Relaxed crystal structures

Mn4Fe3Al (C2/m), relaxed in r2SCAN:
{"group": "C2/m", "cell": {"a": 8.643, "b": 3.503, "c": 7.835, "beta": 118.2}, "sites": [["Mn", "4i", 0.2464, 0, 0.8727], ["Mn", "4i", 0.4961, 0, 0.7519], ["Fe", "2a", 0, 0, 0], ["Fe", "4i", 0.2478, 0, 0.3722], ["Al", "2c", 0, 0, 0.5]]}

Ti6Mn5Al (Immm), relaxed in r2SCAN:
{"group": "Immm", "cell": {"a": 4.265, "b": 6.285, "c": 13.035}, "sites": [["Ti", "4g", 0, 0.2246, 0], ["Ti", "8l", 0, 0.262, 0.3328], ["Mn", "2b", 0, 0.5, 0.5], ["Mn", "4i", 0, 0, 0.1732], ["Mn", "4j", 0.5, 0, 0.3361], ["Al", "2c", 0.5, 0.5, 0]]}
